Relaxed surfaces of MgPo (R-3m)

Miller indices refer to the conventional cell with roughly a = 4.3 Å, c = 52.9 Å. A slab's termination, or an adsorbate's site, needn't be the most stable one. Unless it was free, the lattice is the bulk crystal's, which may come from another functional.

A (0 1 -1 11) slab (40 Mg and 40 Po atoms), relaxed in r2SCAN with the first 30 atoms held:
80
Lattice="8.7014 0 0 2.1753 22.3814 0 0 0 26.1773" pbc="T T F"
Mg 4.351 10.592 10.916
Mg 8.701 10.592 10.916
Po 2.175 12.752 11.015
Po 6.526 12.752 11.015
Mg 2.175 1.168 11.505
Mg 6.526 1.168 11.505
Po 4.351 16.295 12.199
Po 8.701 16.295 12.199
Mg 2.175 18.455 12.297
Mg 6.526 18.455 12.297
Po 4.351 20.614 12.394
Po 8.701 20.614 12.394
Mg 4.351 13.36 13.089
Mg 8.701 13.36 13.089
Po 4.351 1.776 13.578
Po 8.701 1.776 13.578
Mg 2.175 3.937 13.677
Mg 6.526 3.937 13.677
Po 4.351 6.101 13.779
Po 8.701 6.101 13.779
Mg 2.175 8.266 13.881
Mg 6.526 8.266 13.881
Po 4.351 10.426 13.979
Po 8.701 10.426 13.979
Mg 2.175 21.224 14.469
Mg 6.526 21.224 14.469
Po 2.175 13.97 15.163
Po 6.526 13.97 15.163
Mg 4.351 16.129 15.261
Mg 8.701 16.129 15.261
Po 8.704 6.25 7.525
Po 4.356 6.11 7.573
Po 4.342 14.72 7.714
Po 4.352 10.256 7.762
Po 8.7 10.71 7.833
Mg 2.217 8.116 8.016
Mg 6.494 8.122 8.016
Po 8.692 14.915 7.954
Mg 2.369 12.535 8.128
Mg 6.329 12.54 8.127
Mg 8.696 17.627 8.139
Mg 4.349 3.534 8.905
Mg 8.706 3.598 8.881
Po 2.303 18.798 9.14
Po 6.394 18.799 9.149
Po 4.378 0.629 9.237
Po 8.674 0.665 9.236
Mg 8.704 20.745 9.523
Mg 4.338 20.99 9.457
Mg 2.313 15.534 9.87
Mg 6.376 15.539 9.868
Mg 8.705 6.419 10.53
Mg 4.355 6.395 10.566
Po 2.17 4.131 10.704
Po 6.535 4.128 10.702
Po 2.161 8.413 10.921
Po 6.543 8.411 10.922
Po 2.186 18.332 15.273
Po 6.517 18.332 15.271
Mg 2.013 11.206 16.377
Mg 6.698 11.204 16.383
Mg 4.319 1.575 16.494
Mg 8.725 1.644 16.497
Mg 8.696 5.711 16.644
Mg 4.38 6.024 16.615
Po 4.347 21.762 16.719
Po 8.71 21.865 16.726
Po 6.484 3.71 16.842
Po 2.202 3.687 16.857
Po 2.049 7.942 17.032
Po 6.677 7.982 17.031
Mg 4.353 18.812 17.145
Mg 8.701 18.994 17.053
Mg 4.352 9.147 18.01
Mg 1.943 14.387 18.02
Mg 6.763 14.384 18.02
Po 4.355 11.861 18.211
Po 4.353 16.11 18.326
Po 8.702 16.509 18.436
Po 8.709 12.149 18.492

A (1 1 -2 30) slab (40 Mg and 40 Po atoms), relaxed in r2SCAN:
80
Lattice="7.5356 0 0 2.5119 27.987 0 0 0 23.9086" pbc="T T F"
Po 2.237 14.549 6.896
Po 4.604 20.158 6.875
Po 2.337 3.294 6.999
Po 7.699 8.845 6.988
Po 2.673 25.766 7.032
Mg 3.344 17.291 7.492
Mg 1.14 0.506 7.612
Mg 1.338 6.014 7.578
Mg 1.118 11.597 7.569
Mg 3.824 22.938 7.553
Po 3.886 7.119 8.37
Po 6.145 12.656 8.379
Po 6.413 23.937 8.393
Po 6.163 1.577 8.49
Po 8.51 18.5 8.47
Mg 6.872 20.982 8.49
Mg 5.415 9.718 8.638
Mg 7.609 15.428 8.622
Mg 4.622 4.161 8.669
Mg 7.921 26.602 8.698
Mg 3.538 13.991 9.507
Mg 1.283 8.365 9.731
Po 5.024 16.598 9.712
Mg 3.575 19.709 9.685
Mg 1.264 2.848 9.804
Mg 3.785 25.203 9.806
Po 2.699 11.074 9.883
Po 7.398 5.482 9.985
Po 2.444 22.43 10.019
Po 5.203 27.846 9.965
Mg 7.485 12.134 11.072
Mg 4.829 6.546 11.158
Mg 7.518 17.767 11.233
Mg 7.411 23.299 11.203
Mg 5.158 1.029 11.294
Po 8.735 14.942 11.287
Po 6.149 20.51 11.267
Po 3.716 3.734 11.398
Po 6.334 9.318 11.385
Po 8.83 26.203 11.434
Po 2.457 7.768 12.523
Po 5.076 13.351 12.511
Po 2.473 18.869 12.475
Po 7.592 2.143 12.622
Mg 3.634 16.056 12.615
Po 5.154 24.563 12.642
Mg 3.893 21.773 12.705
Mg 3.785 27.306 12.676
Mg 1.307 4.951 12.837
Mg 3.963 10.539 12.751
Po 1.394 11.603 13.924
Po 6.101 17.226 13.944
Po 8.86 22.642 13.889
Po 6.093 6.011 14.026
Mg 7.528 14.237 14.105
Mg 7.518 19.87 14.103
Po 3.768 0.487 14.197
Mg 7.509 8.72 14.177
Mg 7.728 25.363 14.224
Mg 5.253 3.094 14.402
Mg 4.17 12.924 15.24
Mg 3.382 18.47 15.211
Mg 1.182 1.658 15.286
Mg 3.376 7.367 15.27
Po 2.629 15.509 15.418
Mg 4.432 24.091 15.419
Po 2.793 26.572 15.439
Po 2.646 4.429 15.529
Po 4.906 9.967 15.539
Po 4.891 21.135 15.516
Mg 7.674 5.488 16.34
Mg 7.453 11.071 16.331
Mg 7.651 16.579 16.296
Mg 7.479 22.135 16.356
Mg 7.959 27.781 16.417
Po 1.092 8.24 16.921
Po 6.455 13.791 16.91
Po 8.63 19.306 16.876
Po 6.554 2.536 17.013
Po 6.699 24.915 17.034

A (0 1 -1 11) slab (20 Mg and 20 Po atoms), relaxed in r2SCAN with the first 14 atoms held:
40
Lattice="4.3507 0 0 2.1753 22.3814 0 0 0 25.6879" pbc="T T F"
Mg 2.175 5.819 11.015
Po 4.351 20.947 11.709
Mg 4.351 0.725 11.807
Po 2.175 2.884 11.905
Mg 4.351 18.012 12.599
Po 4.351 6.428 13.089
Mg 2.175 8.588 13.187
Po 4.351 10.753 13.289
Mg 2.175 12.917 13.391
Po 4.351 15.078 13.49
Mg 4.351 3.494 13.979
Po 2.175 18.621 14.674
Mg 4.351 20.781 14.772
Po 4.351 0.558 14.869
Po 4.438 10.801 7.007
Po 4.719 15.012 7.075
Po 3.813 19.575 7.272
Mg 2.307 12.844 7.44
Mg 5.957 17.632 7.66
Mg 4.409 8.175 8.431
Po 4.188 1.018 8.697
Po 4.362 5.299 8.868
Mg 2.019 2.859 8.981
Mg 6.012 20.5 9.161
Mg 4.456 11.106 9.885
Mg 4.388 15.307 9.96
Po 2.233 8.853 10.254
Po 2.303 13.082 10.459
Po 2.125 17.361 10.565
Mg 2.165 15.886 15.555
Mg 4.385 6.093 15.979
Mg 4.403 10.08 16.04
Po 2.203 4.021 16.308
Po 2.225 8.213 16.55
Po 2.16 12.438 16.626
Mg 2.174 1.095 16.666
Mg 4.338 13.948 17.509
Mg 2.182 18.995 17.511
Po 4.346 16.646 17.839
Po 4.356 20.85 17.959

A (01-12) slab (15 Mg and 15 Po atoms), relaxed in r2SCAN:
30
Lattice="4.3507 0 0 0 17.7869 0 0 0 25.7574" pbc="T T F"
Po 0 2.687 7.175
Po 0 9.536 7.973
Mg 2.175 0.955 8.348
Mg 2.175 4.005 8.816
Po 0 16.553 8.949
Mg 2.175 7.883 9.267
Mg 2.175 10.951 9.53
Po 0 5.817 10.097
Mg 2.175 14.836 10.251
Po 0 12.809 10.811
Po 2.175 2.132 11.128
Mg 0 0.106 11.571
Po 2.175 9.196 11.959
Mg 0 3.729 12.532
Mg 0 7.297 12.879
Po 2.175 16.191 12.879
Mg 0 10.866 13.226
Po 2.175 5.398 13.798
Mg 0 14.488 14.187
Po 2.175 12.463 14.629
Po 0 1.785 14.946
Mg 2.175 17.545 15.506
Po 0 8.777 15.66
Mg 2.175 3.643 16.227
Mg 2.175 6.711 16.491
Po 0 15.828 16.808
Mg 2.175 10.59 16.942
Mg 2.175 13.639 17.409
Po 0 5.059 17.784
Po 0 11.907 18.583

A (0 1 -1 14) slab (20 Mg and 20 Po atoms), relaxed in r2SCAN with the first 20 atoms held:
40
Lattice="4.3507 0 0 0 24.8843 0 0 0 23.7475" pbc="T T F"
Po 2.175 7.302 9.826
Mg 0 9.436 10.182
Po 2.175 21.883 10.186
Mg 2.175 4.283 10.361
Po 2.175 11.573 10.541
Mg 0 24.015 10.541
Mg 2.175 18.862 10.72
Po 2.175 1.263 10.895
Mg 0 13.71 10.9
Po 2.175 15.843 11.255
Po 0 4.64 12.492
Mg 2.175 6.773 12.848
Po 0 19.22 12.853
Mg 0 1.621 13.027
Po 0 8.91 13.207
Mg 2.175 21.353 13.207
Mg 0 16.2 13.386
Mg 2.175 11.048 13.566
Po 0 23.485 13.561
Po 0 13.181 13.921
Po 0 9.763 7.116
Po 0 24.391 7.467
Mg 2.175 11.664 7.653
Po 0 14.133 7.81
Mg 2.175 1.429 8.009
Mg 0 6.863 7.975
Po 0 3.899 8.12
Mg 0 21.513 8.31
Mg 2.175 16.148 8.355
Po 0 18.546 8.449
Po 2.175 1.938 15.298
Mg 0 4.335 15.393
Mg 2.175 23.855 15.437
Po 2.175 16.585 15.628
Mg 0 19.054 15.738
Mg 2.175 13.62 15.773
Po 2.175 6.35 15.938
Mg 0 8.819 16.095
Po 2.175 20.976 16.281
Po 2.175 10.72 16.631

A (11-20) slab (25 Mg and 25 Po atoms), relaxed in r2SCAN:
50
Lattice="7.5356 0 0 2.5119 17.6086 0 0 0 23.0214" pbc="T T F"
Po 3.235 3.585 6.286
Po 6.812 14.024 6.286
Po 7.303 7.247 6.637
Po 2.744 10.361 6.637
Po 0 0 7.132
Mg 5.209 5.37 7.385
Mg 4.838 12.239 7.385
Mg 5.216 1.894 7.557
Mg 4.832 15.714 7.557
Mg 5.024 8.804 7.75
Mg 1.457 5.219 7.962
Mg 8.59 12.389 7.962
Po 3.768 0 9.245
Mg 1.256 8.804 9.233
Mg 1.314 1.641 9.284
Po 6.7 3.68 9.335
Po 3.576 6.841 9.338
Po 6.471 10.768 9.338
Po 3.347 13.929 9.335
Mg 8.734 15.967 9.284
Po 0 0 11.511
Mg 5.073 1.706 11.511
Po 2.766 3.374 11.511
Mg 5.139 5.284 11.511
Po 7.402 7.234 11.511
Mg 5.024 8.804 11.511
Po 2.646 10.375 11.511
Mg 4.909 12.325 11.511
Po 7.282 14.235 11.511
Mg 4.975 15.902 11.511
Mg 1.314 1.641 13.737
Po 6.7 3.68 13.687
Po 3.576 6.841 13.683
Po 6.471 10.768 13.683
Po 3.347 13.929 13.687
Mg 8.734 15.967 13.737
Po 3.768 0 13.777
Mg 1.256 8.804 13.788
Mg 1.457 5.219 15.06
Mg 8.59 12.389 15.06
Mg 5.024 8.804 15.271
Mg 5.216 1.894 15.465
Mg 4.832 15.714 15.465
Mg 5.209 5.37 15.636
Mg 4.838 12.239 15.636
Po 0 0 15.889
Po 7.303 7.247 16.385
Po 2.744 10.361 16.385
Po 3.235 3.585 16.735
Po 6.812 14.024 16.735

A (01-18) slab (40 Mg and 40 Po atoms), relaxed in r2SCAN with the first 36 atoms held:
80
Lattice="8.7014 0 0 0 20.2735 0 0 0 27.6258" pbc="T T F"
Po 2.175 15.245 11.743
Po 6.526 15.245 11.743
Po 0 2.951 11.958
Po 4.351 2.951 11.958
Mg 0 13.093 11.961
Mg 4.351 13.093 11.961
Mg 2.175 0.8 12.177
Mg 6.526 0.8 12.177
Po 2.175 10.937 12.177
Po 6.526 10.937 12.177
Mg 0 8.781 12.392
Mg 4.351 8.781 12.392
Po 0 18.923 12.396
Po 4.351 18.923 12.396
Po 2.175 6.629 12.61
Po 6.526 6.629 12.61
Mg 0 16.15 13.705
Mg 4.351 16.15 13.705
Mg 2.175 3.857 13.921
Mg 6.526 3.857 13.921
Po 0 13.378 15.015
Po 4.351 13.378 15.015
Po 2.175 1.083 15.23
Po 6.526 1.083 15.23
Mg 2.175 11.226 15.234
Mg 6.526 11.226 15.234
Po 0 9.07 15.449
Po 4.351 9.07 15.449
Mg 0 19.206 15.449
Mg 4.351 19.206 15.449
Mg 2.175 6.913 15.665
Mg 6.526 6.913 15.665
Po 2.175 17.056 15.668
Po 6.526 17.056 15.668
Po 0 4.762 15.883
Po 4.351 4.762 15.883
Po 8.693 16.78 8.209
Po 4.344 17.052 8.248
Mg 0.028 19.52 8.197
Po 2.154 4.561 8.439
Mg 2.197 7.303 8.398
Po 6.575 4.781 8.455
Po 4.313 12.674 8.772
Po 0.036 12.825 8.839
Mg 6.32 14.923 8.858
Mg 2.364 14.977 8.86
Po 6.374 0.458 9.031
Mg 4.516 2.816 9.047
Po 2.249 0.634 9.072
Mg 8.502 2.596 9.129
Po 8.579 8.563 9.237
Po 4.473 8.591 9.276
Mg 6.596 10.884 9.277
Mg 2.108 10.624 9.353
Mg 6.376 17.918 10.311
Mg 2.332 17.979 10.308
Mg 4.52 5.72 10.498
Mg 8.591 5.652 10.533
Mg 2.007 14.287 17.128
Mg 6.637 14.355 17.093
Mg 4.194 2.028 17.318
Mg 0.15 2.089 17.315
Mg 8.632 9.122 18.349
Mg 4.418 9.383 18.273
Po 2.053 11.415 18.35
Po 6.648 11.444 18.389
Mg 6.726 17.411 18.497
Mg 2.01 17.191 18.579
Po 4.277 19.372 18.554
Po 0.152 19.549 18.595
Mg 4.162 5.029 18.766
Mg 0.206 5.083 18.768
Po 6.49 7.182 18.787
Po 2.213 7.332 18.854
Mg 4.329 12.704 19.228
Po 8.652 15.226 19.171
Po 4.372 15.445 19.187
Mg 6.498 0.487 19.429
Po 2.182 2.954 19.378
Po 6.534 3.227 19.416
